Relaxed structures from a DFT study of an O vacancy near the interface of monoclinic ZrO2(001) on amorphous SiO2

They can include metastable forms and reference structures, such as a clean host or a free molecule. Learned potentials proposed many of the starting structures, and made any amorphous part.

A periodic cell (O177Si39Zr50, charge -1, net moment 1 μB), relaxed in HSE06:
266
Lattice="11.5549 0 0 0.1303 11.6515 0 0 0 26.6745" pbc="T T T"
O 0.551 4.125 0.099
O 2.893 8.722 0.124
O 8.02 8.887 0.109
O 3.506 11.433 0.106
O 10.622 1.838 0.151
O 1.191 6.816 0.237
O 6.253 4.198 0.361
O 2.814 2.313 0.538
O 9.726 5.363 0.539
O 0.596 9.389 0.532
O 7.527 0.276 0.644
Zr 5.772 11.489 0.671
O 5.455 7.102 0.824
Zr 3.535 6.835 1.025
Zr 10.084 9.083 1.007
Zr 0.817 2.257 1.286
Zr 7.847 4.523 1.3
Zr 9.201 0.801 1.449
Zr 4.793 3.225 1.435
Zr 0.136 5.646 1.627
Zr 2.436 10.193 1.592
Zr 6.86 8.062 1.7
O 1.221 0.333 1.821
O 3.676 4.934 1.798
O 8.398 2.713 1.858
O 5.912 9.829 1.905
O 10.734 7.427 2.05
O 5.504 1.474 2.392
O 10.196 10.794 2.432
O 7.79 6.231 2.493
O 0.908 3.828 2.584
O 3.303 8.454 2.611
O 8.693 8.742 2.743
O 10.925 1.762 2.79
O 1.735 6.329 2.835
O 3.887 11.053 2.831
O 6.365 4.043 2.877
O 10.399 5.172 3.25
O 8.194 0.575 3.315
O 3.555 2.882 3.257
O 1.248 9.83 3.297
O 5.934 7.668 3.529
Zr 0.219 0.017 3.718
Zr 7.208 2.323 3.754
Zr 2.652 4.664 3.752
Zr 9.572 7.048 3.76
Zr 4.881 9.447 3.8
Zr 3.995 1.078 4.064
Zr 8.734 10.405 4.138
Zr 10.944 3.401 4.205
Zr 6.366 5.756 4.215
Zr 1.785 8.021 4.178
O 1.947 0.798 4.455
O 4.362 5.441 4.513
O 6.712 10.134 4.495
O 8.933 3.06 4.562
O 11.322 7.608 4.622
O 5.889 1.355 5.073
O 1.299 3.693 5.132
O 8.267 6.011 5.149
O 10.613 10.674 5.085
O 3.655 8.349 5.199
O 11.251 1.5 5.399
O 6.673 3.823 5.438
O 9.044 8.471 5.404
O 4.429 10.823 5.396
O 2.098 6.139 5.455
O 3.607 2.089 5.924
O 1.363 9.08 5.949
O 10.569 4.461 5.986
O 8.335 11.432 5.953
O 5.992 6.667 6.084
Zr 1.599 1.764 6.351
Zr 8.544 4.089 6.416
Zr 3.955 6.418 6.44
Zr 10.935 8.706 6.405
Zr 6.328 11.074 6.354
Zr 9.953 0.449 6.779
Zr 5.336 2.795 6.76
Zr 0.768 5.121 6.837
Zr 7.75 7.424 6.834
Zr 3.122 9.749 6.804
O 6.77 9.222 7.125
O 2.168 11.56 7.098
O 9.042 2.284 7.211
O 4.385 4.587 7.171
O 11.449 6.954 7.323
O 6.217 1.083 7.717
O 1.627 3.412 7.725
O 10.933 10.387 7.692
O 8.621 5.722 7.804
O 4.011 8.043 7.811
O 0.104 1.296 8.018
O 7.072 3.656 8.043
O 4.824 10.623 7.985
O 2.465 5.965 8.097
O 9.434 8.266 8.059
O 4.269 2.48 8.547
O 8.844 0.106 8.557
O 1.999 9.39 8.557
O 11.2 4.755 8.652
O 6.713 7.126 8.707
Zr 7.92 1.913 9.012
Zr 5.726 8.925 8.988
Zr 1.123 11.241 8.965
Zr 3.322 4.259 9.052
Zr 10.316 6.589 9.135
Zr 4.705 0.655 9.355
Zr 0.112 2.933 9.433
Zr 9.463 9.943 9.394
Zr 7.169 5.264 9.473
Zr 2.511 7.625 9.521
O 2.717 0.301 9.732
O 7.455 9.653 9.751
O 9.652 2.424 9.941
O 5.135 4.99 9.86
O 0.559 7.036 10.089
O 1.978 3.247 10.296
O 11.351 10.255 10.252
O 6.553 0.914 10.382
O 9.025 5.463 10.435
O 4.463 7.879 10.422
O 0.483 1.032 10.64
O 7.347 3.365 10.616
O 5.187 10.353 10.572
O 2.919 5.75 10.706
O 9.812 8.038 10.714
O 4.258 1.81 11.055
O 2.123 8.903 11.166
O 9.056 11.071 11.163
O 11.225 3.794 11.314
O 6.766 6.227 11.485
Zr 4.796 6.061 11.591
Zr 2.328 1.357 11.652
Zr 9.185 3.635 11.673
Zr 7.138 10.55 11.668
Zr 0.102 8.376 11.779
Zr 10.701 0.031 11.896
Zr 1.275 4.885 11.937
Zr 6.005 2.212 12.008
Zr 3.882 9.6 11.952
O 3.061 11.29 12.33
Zr 8.525 7.086 12.424
O 7.659 8.84 12.367
O 4.948 4.049 12.566
O 1.47 7.016 12.761
O 11.098 9.976 12.764
O 9.681 1.681 12.907
O 2.413 3.128 12.89
O 7.302 0.614 12.962
O 4.03 7.739 13.034
O 7.616 3.062 13.145
O 9.4 5.021 13.097
O 10.526 7.189 13.163
O 5.53 10.456 13.163
O 0.693 0.665 13.251
O 4.905 1.425 13.549
Si 3.675 3.856 13.573
O 3.232 5.457 13.586
Si 8.273 1.69 13.724
Si 10.876 5.56 13.719
Si 2.748 7.013 13.719
O 1.613 9.908 14.347
Si 5.243 11.638 14.257
O 8.078 7.012 14.372
Si 0.85 11.379 14.551
O 3.941 3.412 15.059
O 3.98 11.079 15.087
O 2.4 7.54 15.203
O 10.916 11.091 15.178
O 8.201 1.667 15.352
O 10.774 5.329 15.392
O 6.173 0.157 15.476
Si 1.67 8.92 15.646
O 9.139 9.099 15.603
O 1.571 0.404 15.775
Si 8.385 7.658 15.792
O 0.143 8.748 16.111
Si 10.477 9.827 16.102
Si 6.887 1.337 16.29
Si 2.989 11.227 16.323
O 5.981 2.685 16.519
Si 4.603 3.548 16.508
O 6.995 7.872 16.571
O 4.74 5.14 16.782
O 2.524 9.723 16.768
Si 10.508 5.763 16.927
O 9.25 6.768 16.855
O 3.504 2.984 17.544
O 0.265 6.521 17.508
O 3.517 0.344 17.571
O 10.261 10.367 17.594
O 4.707 7.709 17.652
O 7.224 0.747 17.763
Si 4.263 6.171 17.947
Si 6.202 8.339 17.867
O 6.399 9.93 17.983
O 10.241 4.618 18.111
O 2.692 6.1 18.244
Si 3.114 1.679 18.393
O 1.54 1.62 18.722
Si 1.218 6.421 18.795
Si 7.083 11.157 18.787
Si 10.121 10.691 19.151
O 5.054 5.663 19.257
O 6.703 7.726 19.295
O 10.805 0.394 19.473
O 8.527 10.809 19.465
Si 10.828 4.378 19.633
O 1.231 7.791 19.639
O 4.011 1.735 19.72
O 0.64 5.248 19.749
Si 0.405 1.447 19.864
O 5.992 11.481 19.936
O 11.197 2.853 19.986
O 10.815 9.519 20.035
Si 6.175 6.437 20.106
O 7.401 5.442 20.357
O 1.831 10.174 20.498
Si 0.707 8.994 20.553
Si 4.84 0.791 20.724
O 9.819 4.813 20.836
O 1.18 0.961 21.226
Si 8.389 4.992 21.545
O 5.474 6.822 21.523
O 5.83 1.733 21.575
Si 2.214 11.303 21.612
O 3.814 11.635 21.569
O 5.268 4.221 22.082
O 0.567 8.554 22.113
O 7.79 3.588 22.169
Si 6.284 3.01 22.43
Si 5.094 5.729 22.653
O 8.391 6.183 22.677
O 1.754 10.676 23.057
O 3.615 5.861 23.232
Si 0.778 9.413 23.471
O 6.112 5.909 23.894
O 6.101 2.489 23.962
Si 7.527 6.651 23.992
O 10.908 9.92 24.017
O 7.269 8.222 24.273
O 10.248 0.704 24.438
O 11.352 3.003 24.527
O 1.765 4.671 24.468
O 8.409 10.476 24.557
O 3.574 1.469 24.68
Si 3.268 5.195 24.676
O 1.358 8.496 24.671
O 10.862 5.542 24.848
Si 9.93 10.854 24.882
Si 4.861 2.455 24.984
O 4.221 3.928 25.032
Si 0.372 4.38 25.165
Si 11.218 1.619 25.308
O 8.292 6.07 25.294
Si 7.398 9.463 25.338
O 1.167 1.075 25.741
O 3.47 6.238 25.835
Si 9.805 6.259 25.838
O 6.069 10.265 25.76
Si 2.799 1.111 26.066
O 10.242 7.771 26.088
Si 1.396 8.3 26.276
O 5.287 1.861 26.444
O 10.064 10.834 26.498

A periodic cell (O177Si39Zr50, charge -1, net moment 1 μB), relaxed in HSE06:
266
Lattice="11.5549 0 0 0.1303 11.6515 0 0 0 26.6745" pbc="T T T"
O 0.555 4.119 0.102
O 2.896 8.713 0.13
O 8.023 8.883 0.116
O 3.507 11.425 0.108
O 10.625 1.834 0.155
O 1.19 6.809 0.241
O 6.254 4.19 0.363
O 2.815 2.304 0.539
O 9.733 5.355 0.549
O 0.599 9.384 0.536
O 7.528 0.269 0.653
Zr 5.772 11.486 0.683
O 5.458 7.092 0.83
Zr 3.538 6.827 1.035
Zr 10.088 9.077 1.013
Zr 0.82 2.252 1.29
Zr 7.849 4.515 1.301
Zr 4.796 3.218 1.438
Zr 9.204 0.794 1.452
Zr 0.141 5.638 1.632
Zr 2.442 10.187 1.594
Zr 6.865 8.051 1.704
O 1.225 0.326 1.822
O 3.682 4.925 1.805
O 8.4 2.705 1.857
O 5.919 9.818 1.91
O 10.737 7.418 2.05
O 5.507 1.466 2.391
O 10.201 10.786 2.435
O 7.797 6.22 2.498
O 0.914 3.819 2.591
O 3.31 8.448 2.613
O 8.698 8.732 2.746
O 10.929 1.756 2.792
O 1.746 6.321 2.833
O 3.897 11.048 2.828
O 6.369 4.035 2.88
O 8.202 0.568 3.322
O 3.562 2.873 3.263
O 10.411 5.167 3.261
O 1.258 9.825 3.299
O 5.937 7.655 3.533
Zr 0.228 0.01 3.717
Zr 7.214 2.316 3.758
Zr 2.655 4.654 3.756
Zr 9.576 7.039 3.763
Zr 4.886 9.438 3.8
Zr 4.004 1.07 4.069
Zr 8.741 10.395 4.137
Zr 10.946 3.392 4.213
Zr 6.371 5.745 4.221
Zr 1.791 8.011 4.176
O 1.956 0.793 4.456
O 4.368 5.425 4.521
O 6.72 10.118 4.497
O 8.935 3.065 4.557
O 11.327 7.606 4.613
O 5.895 1.346 5.068
O 1.306 3.681 5.145
O 10.622 10.662 5.081
O 8.273 5.996 5.158
O 3.662 8.336 5.198
O 11.258 1.486 5.394
O 6.676 3.813 5.443
O 9.047 8.455 5.407
O 4.437 10.812 5.394
O 2.1 6.126 5.451
O 3.616 2.079 5.938
O 1.368 9.061 5.947
O 10.575 4.438 6.003
O 8.348 11.407 5.959
O 5.998 6.655 6.089
Zr 1.606 1.755 6.355
Zr 8.544 4.092 6.421
Zr 3.958 6.404 6.44
Zr 10.941 8.689 6.402
Zr 6.339 11.05 6.355
Zr 9.975 0.428 6.766
Zr 5.349 2.782 6.77
Zr 0.776 5.111 6.846
Zr 7.754 7.411 6.841
Zr 3.127 9.738 6.799
O 6.778 9.202 7.14
O 2.168 11.546 7.084
O 9.046 2.262 7.18
O 4.407 4.58 7.194
O 11.426 6.926 7.299
O 6.23 1.065 7.694
O 1.642 3.399 7.749
O 10.95 10.37 7.683
O 8.623 5.716 7.819
O 4.018 8.029 7.806
O 0.116 1.293 8.011
O 4.831 10.599 7.983
O 7.085 3.65 8.051
O 2.469 5.957 8.08
O 9.434 8.26 8.063
O 2.007 9.385 8.541
O 8.875 0.091 8.557
O 4.294 2.46 8.576
O 11.228 4.754 8.684
O 6.699 7.099 8.723
Zr 1.11 11.215 8.946
Zr 7.973 1.901 8.97
Zr 5.709 8.893 9.007
Zr 3.334 4.251 9.055
Zr 10.31 6.582 9.137
Zr 4.725 0.618 9.335
Zr 9.448 9.918 9.401
Zr 0.16 2.933 9.455
Zr 7.136 5.27 9.517
Zr 2.516 7.616 9.515
O 2.725 0.266 9.71
O 7.449 9.623 9.769
O 9.7 2.448 9.918
O 5.129 4.895 9.93
O 0.534 7.123 10.018
O 11.326 10.241 10.246
O 6.619 0.88 10.301
O 2.047 3.196 10.331
O 4.441 7.863 10.428
O 9.018 5.45 10.463
O 0.473 0.996 10.62
O 7.396 3.327 10.597
O 5.197 10.338 10.571
O 2.884 5.748 10.668
O 9.773 8.017 10.729
O 4.339 1.653 11.113
O 2.108 8.918 11.148
O 9.028 11.055 11.187
O 11.316 3.777 11.365
O 6.73 6.174 11.543
Zr 2.316 1.278 11.602
Zr 9.278 3.645 11.673
Zr 4.703 5.95 11.702
Zr 7.12 10.534 11.672
Zr 6.149 2.242 11.842
Zr 0.093 8.342 11.77
Zr 3.854 9.577 11.928
Zr 10.823 11.647 11.893
Zr 1.458 4.79 12.106
Zr 8.488 7.06 12.437
O 7.607 8.827 12.402
O 3.02 11.262 12.366
O 5.001 3.884 12.565
O 1.47 7.009 12.728
O 11.08 9.942 12.757
O 7.22 0.695 12.945
O 9.662 1.647 12.898
O 2.507 2.918 12.95
O 7.647 3.101 13.116
O 9.467 4.979 13.123
O 10.531 7.145 13.15
O 4.026 7.841 13.06
O 5.481 10.621 13.145
O 0.644 0.635 13.257
O 3.327 5.51 13.376
Si 3.971 3.13 13.595
O 4.777 1.627 13.651
Si 8.26 1.723 13.712
Si 2.771 6.999 13.684
Si 10.925 5.547 13.756
Si 5.033 0.085 14.27
O 8.072 6.973 14.389
O 1.587 9.901 14.351
Si 0.793 11.35 14.557
O 3.918 3.554 15.114
O 3.898 11.208 15.084
O 2.382 7.512 15.176
O 10.857 11.046 15.168
O 8.185 1.695 15.339
O 10.771 5.319 15.424
O 6.108 0.272 15.455
Si 1.67 8.893 15.631
O 9.127 9.046 15.636
O 1.47 0.379 15.814
Si 8.361 7.612 15.818
O 0.147 8.73 16.123
Si 10.463 9.787 16.117
Si 6.876 1.403 16.295
Si 2.918 11.243 16.343
O 5.992 2.758 16.532
Si 4.605 3.618 16.552
O 6.969 7.849 16.59
O 2.539 9.707 16.743
O 4.768 5.191 16.868
O 9.206 6.713 16.887
Si 10.489 5.738 16.956
O 0.225 6.523 17.543
O 3.447 0.359 17.59
O 3.517 3.01 17.575
O 10.259 10.337 17.609
O 7.21 0.774 17.749
O 4.688 7.76 17.7
Si 6.197 8.359 17.886
Si 4.244 6.224 18.003
O 6.42 9.951 17.963
O 10.237 4.587 18.136
O 2.668 6.132 18.257
Si 3.094 1.71 18.412
O 1.522 1.691 18.744
Si 1.192 6.425 18.817
Si 7.082 11.182 18.778
Si 10.119 10.703 19.156
O 5.005 5.737 19.338
O 6.699 7.766 19.323
O 10.816 0.404 19.452
O 8.525 10.85 19.46
O 3.997 1.742 19.734
Si 10.82 4.374 19.663
O 1.193 7.794 19.658
O 0.637 5.237 19.768
Si 0.396 1.461 19.885
O 5.984 11.496 19.923
O 11.169 2.852 20.05
Si 6.17 6.485 20.149
O 10.797 9.543 20.069
O 7.39 5.471 20.37
O 1.826 10.169 20.509
Si 0.688 9.002 20.572
Si 4.833 0.796 20.728
O 9.808 4.838 20.851
O 1.177 0.955 21.234
O 5.822 1.741 21.576
Si 8.376 5.005 21.555
O 5.506 6.861 21.587
Si 2.213 11.298 21.62
O 3.814 11.63 21.571
O 5.269 4.239 22.088
O 0.557 8.555 22.13
O 7.783 3.593 22.165
Si 6.276 3.019 22.431
Si 5.1 5.74 22.681
O 8.38 6.182 22.701
O 1.756 10.674 23.067
O 3.616 5.868 23.245
Si 0.779 9.412 23.486
O 6.108 5.891 23.934
O 6.095 2.493 23.962
Si 7.519 6.645 24.019
O 10.912 9.921 24.034
O 7.259 8.216 24.29
O 10.242 0.703 24.445
O 11.357 2.997 24.53
O 1.759 4.677 24.468
O 8.408 10.469 24.564
O 3.575 1.46 24.681
Si 3.263 5.193 24.684
O 1.362 8.491 24.679
O 10.855 5.532 24.853
Si 9.926 10.853 24.892
Si 4.857 2.45 24.986
O 4.21 3.919 25.037
Si 0.37 4.375 25.169
Si 11.219 1.614 25.312
O 8.289 6.067 25.319
Si 7.396 9.46 25.349
O 1.167 1.065 25.741
O 3.469 6.229 25.847
Si 9.807 6.254 25.85
O 6.069 10.263 25.77
Si 2.799 1.103 26.067
O 10.245 7.766 26.093
Si 1.398 8.293 26.283
O 5.287 1.855 26.445
O 10.063 10.834 26.507

A periodic cell (O177Si39Zr50, charge -2), relaxed in HSE06:
266
Lattice="11.5549 0 0 0.1303 11.6515 0 0 0 26.6745" pbc="T T T"
O 0.548 4.132 0.101
O 2.885 8.729 0.124
O 8.011 8.885 0.104
O 3.508 11.441 0.106
O 10.625 1.838 0.151
O 1.183 6.823 0.231
O 6.254 4.21 0.366
O 2.807 2.323 0.529
O 9.718 5.371 0.527
O 0.587 9.398 0.533
O 7.525 0.28 0.64
Zr 5.77 11.498 0.683
O 5.434 7.117 0.826
Zr 3.517 6.84 1.04
Zr 10.073 9.091 1.012
Zr 0.813 2.264 1.296
Zr 7.846 4.529 1.31
Zr 4.794 3.233 1.448
Zr 9.194 0.812 1.459
Zr 0.126 5.653 1.632
Zr 2.432 10.2 1.601
Zr 6.846 8.065 1.707
O 1.225 0.346 1.822
O 3.675 4.939 1.8
O 8.396 2.719 1.856
O 5.905 9.839 1.904
O 10.722 7.433 2.038
O 5.494 1.475 2.389
O 10.187 10.8 2.427
O 7.777 6.239 2.488
O 0.898 3.833 2.59
O 3.296 8.46 2.611
O 8.683 8.749 2.739
O 10.917 1.763 2.785
O 1.733 6.335 2.821
O 3.879 11.06 2.837
O 6.357 4.042 2.882
O 10.381 5.179 3.229
O 8.185 0.585 3.315
O 3.542 2.886 3.257
O 1.239 9.84 3.289
O 5.923 7.676 3.53
Zr 0.213 0.026 3.725
Zr 7.195 2.329 3.775
Zr 2.637 4.671 3.765
Zr 9.56 7.058 3.762
Zr 4.875 9.459 3.812
Zr 3.981 1.087 4.084
Zr 8.723 10.415 4.149
Zr 10.931 3.411 4.212
Zr 6.353 5.76 4.229
Zr 1.78 8.028 4.185
O 1.935 0.797 4.471
O 4.35 5.439 4.516
O 6.704 10.146 4.495
O 8.918 3.068 4.557
O 11.312 7.624 4.607
O 5.874 1.366 5.077
O 1.286 3.703 5.144
O 8.253 6.029 5.139
O 10.609 10.689 5.082
O 3.648 8.365 5.198
O 11.238 1.52 5.393
O 2.082 6.154 5.434
O 9.035 8.488 5.394
O 4.425 10.838 5.399
O 6.662 3.835 5.45
O 3.59 2.103 5.931
O 10.545 4.497 5.941
O 1.354 9.101 5.936
O 8.332 11.439 5.956
O 5.976 6.672 6.085
Zr 1.579 1.775 6.377
Zr 8.533 4.098 6.427
Zr 10.924 8.729 6.4
Zr 6.32 11.092 6.369
Zr 3.934 6.418 6.454
Zr 9.955 0.471 6.796
Zr 5.305 2.813 6.804
Zr 0.735 5.144 6.848
Zr 7.733 7.439 6.835
Zr 3.117 9.761 6.814
O 6.762 9.236 7.122
O 2.188 11.575 7.114
O 9.025 2.29 7.199
O 4.354 4.6 7.191
O 11.434 6.982 7.3
O 6.207 1.089 7.719
O 1.624 3.445 7.747
O 10.929 10.395 7.689
O 8.578 5.738 7.79
O 4.012 8.055 7.806
O 0.124 1.308 8.001
O 9.419 8.276 8.046
O 4.818 10.626 7.989
O 7.057 3.662 8.053
O 2.424 6.02 8.066
O 1.98 9.385 8.544
O 8.849 0.112 8.562
O 4.239 2.467 8.572
O 11.069 4.768 8.553
O 6.702 7.14 8.707
Zr 7.92 1.921 9.026
Zr 5.717 8.93 8.993
Zr 1.115 11.259 8.975
Zr 3.205 4.272 9.082
Zr 10.297 6.579 9.111
Zr 4.691 0.66 9.375
Zr 9.462 9.941 9.392
Zr 0.178 3.019 9.484
Zr 7.133 5.268 9.474
Zr 2.502 7.636 9.504
O 7.458 9.647 9.749
O 2.716 0.235 9.776
O 9.623 2.458 9.937
O 5.119 5.028 9.87
O 0.549 7.012 10.077
O 11.348 10.229 10.248
O 6.575 0.906 10.382
O 2.11 3.03 10.398
O 9.005 5.472 10.443
O 4.452 7.873 10.409
O 0.462 0.997 10.645
O 7.307 3.372 10.629
O 5.204 10.343 10.577
O 2.922 5.747 10.721
O 9.807 8.034 10.718
O 4.282 1.705 11.119
O 2.115 8.901 11.15
O 9.062 11.061 11.164
O 11.203 3.755 11.345
O 6.77 6.239 11.499
Zr 4.811 6.067 11.6
Zr 2.299 1.343 11.689
Zr 9.16 3.629 11.659
Zr 7.141 10.541 11.666
Zr 1.315 4.801 11.757
Zr 0.12 8.361 11.762
Zr 10.701 0.012 11.898
Zr 3.875 9.612 11.944
Zr 6.007 2.189 12.018
Zr 8.547 7.08 12.386
O 7.679 8.834 12.366
O 3.066 11.268 12.396
O 4.965 4.025 12.558
O 1.493 6.994 12.749
O 11.127 9.96 12.771
O 9.693 1.655 12.916
O 2.419 3.195 12.902
O 7.314 0.595 12.972
O 4.03 7.79 13.034
O 9.418 5.007 13.094
O 10.555 7.161 13.136
O 7.631 3.047 13.153
O 5.547 10.449 13.167
O 0.697 0.672 13.269
O 4.937 1.425 13.609
Si 3.699 3.889 13.578
O 3.364 5.508 13.612
Si 8.286 1.674 13.725
Si 10.913 5.535 13.662
Si 2.764 7.023 13.704
Si 5.264 11.62 14.269
O 8.091 7.005 14.35
O 1.621 9.904 14.364
Si 0.862 11.373 14.557
O 3.943 3.418 15.063
O 4.009 11.053 15.114
O 2.403 7.53 15.2
O 10.93 11.087 15.193
O 8.212 1.654 15.357
O 10.853 5.308 15.353
O 6.2 0.115 15.495
O 9.154 9.085 15.599
Si 1.678 8.906 15.65
O 1.589 0.393 15.783
Si 8.407 7.637 15.767
O 0.151 8.739 16.123
Si 10.487 9.816 16.101
Si 6.899 1.315 16.287
Si 3.002 11.206 16.331
O 5.985 2.66 16.521
Si 4.614 3.532 16.504
O 7.034 7.849 16.583
O 4.764 5.121 16.796
O 9.282 6.731 16.81
O 2.528 9.706 16.782
Si 10.549 5.738 16.881
O 3.512 2.969 17.541
O 0.286 6.509 17.493
O 3.519 0.322 17.589
O 4.73 7.697 17.641
O 10.255 10.351 17.597
O 7.239 0.742 17.771
Si 4.277 6.163 17.942
Si 6.225 8.327 17.861
O 6.415 9.919 17.984
O 10.273 4.597 18.077
O 2.706 6.1 18.242
Si 3.12 1.667 18.39
O 1.545 1.619 18.718
Si 1.228 6.415 18.785
Si 7.091 11.15 18.787
Si 10.124 10.684 19.15
O 5.05 5.665 19.267
O 6.71 7.723 19.3
O 10.81 0.389 19.466
O 8.532 10.803 19.476
Si 10.836 4.372 19.61
O 1.232 7.783 19.635
O 4.012 1.733 19.722
O 0.646 5.242 19.739
Si 0.409 1.442 19.857
O 5.997 11.476 19.935
O 11.201 2.848 19.982
O 10.822 9.516 20.038
Si 6.175 6.437 20.108
O 7.396 5.433 20.348
O 1.84 10.166 20.494
Si 0.714 8.988 20.551
Si 4.845 0.788 20.722
O 9.815 4.81 20.806
O 1.184 0.955 21.219
Si 8.391 4.99 21.532
O 5.478 6.824 21.527
O 5.835 1.733 21.571
Si 2.22 11.298 21.607
O 3.82 11.631 21.566
O 5.269 4.222 22.08
O 0.575 8.55 22.112
O 7.793 3.589 22.164
Si 6.285 3.011 22.43
Si 5.095 5.729 22.656
O 8.393 6.189 22.657
O 1.757 10.674 23.051
O 3.618 5.868 23.234
Si 0.776 9.415 23.47
O 6.121 5.908 23.888
O 6.101 2.489 23.96
Si 7.533 6.66 23.979
O 10.903 9.93 23.997
O 7.265 8.229 24.262
O 10.246 0.709 24.435
O 11.353 3.006 24.53
O 1.767 4.669 24.467
O 8.406 10.476 24.549
O 3.576 1.476 24.68
Si 3.267 5.202 24.681
O 1.352 8.505 24.673
O 10.869 5.548 24.844
Si 9.926 10.857 24.877
Si 4.862 2.462 24.987
O 4.228 3.936 25.019
Si 0.373 4.384 25.169
Si 11.219 1.62 25.31
O 8.303 6.077 25.271
Si 7.392 9.469 25.337
O 1.168 1.067 25.726
O 3.463 6.241 25.839
Si 9.809 6.27 25.832
O 6.066 10.274 25.756
Si 2.796 1.117 26.066
O 10.24 7.783 26.076
Si 1.387 8.309 26.281
O 5.288 1.874 26.446
O 10.062 10.834 26.488
